Relaxed structures from a DFT study of gaseous SiMe2(OH); name: hydroxodimethylsilicon

They can include metastable forms and fragments. An ion may have rearranged or come apart. Learned potentials proposed many of the starting structures.

The neutral form of SiMe2(OH) (2 C, 7 H, 1 O and 1 Si atoms, doublet), relaxed in ωB97X-D3(BJ):
11
pbc="F F F"
Si -0.381 -0.529 -0.334
C 0.007 -0.751 1.483
H -0.722 -1.406 1.964
H 1.002 -1.182 1.619
H -0.021 0.222 1.985
C 0.875 0.606 -1.156
H 0.883 1.577 -0.649
H 0.646 0.772 -2.212
H 1.878 0.175 -1.094
O -1.9 0.154 -0.372
H -2.267 0.363 -1.234

The cation of SiMe2(OH) (2 C, 7 H, 1 O and 1 Si atoms, charge +1, singlet), relaxed in ωB97X-D3(BJ):
11
pbc="F F F"
Si 0.142 0.186 -0.279
C -1.517 0.397 0.442
H -2.282 0.37 -0.34
H -1.582 1.374 0.935
H -1.724 -0.382 1.179
C 1.385 -1.014 0.276
H 1.558 -0.894 1.351
H 0.999 -2.029 0.125
H 2.322 -0.895 -0.268
O 0.604 1.099 -1.49
H 0.095 1.789 -1.93

The anion of SiMe2(OH) (2 C, 7 H, 1 O and 1 Si atoms, charge -1, singlet), relaxed in ωB97X-D3(BJ):
11
pbc="F F F"
Si -0.538 -0.6 -0.555
C -0.085 -0.749 1.326
H -0.873 -1.26 1.89
H 0.842 -1.325 1.451
H 0.066 0.247 1.77
C 0.983 0.498 -1.053
H 1.047 1.39 -0.413
H 0.915 0.829 -2.096
H 1.916 -0.071 -0.946
O -1.754 0.665 -0.438
H -2.519 0.377 -0.935
